Relaxed crystal structures

Ba2OsH6 (Fm-3m), relaxed in r2SCAN+rVV10:
{"group": "Fm-3m", "cell": {"a": 8.008}, "sites": [["Ba", "8c", 0.25, 0.25, 0.25], ["Os", "4a", 0, 0, 0], ["H", "24e", 0.2164, 0, 0]]}

Ba2AsH (P4/nmm), relaxed in r2SCAN+rVV10:
{"group": "P4/nmm", "origin": 2, "cell": {"a": 4.95, "c": 9.249}, "sites": [["Ba", "2a", 0.75, 0.25, 0], ["Ba", "2c", 0.25, 0.25, 0.3654], ["As", "2c", 0.25, 0.25, 0.7291], ["H", "2c", 0.25, 0.25, 0.0887]]}
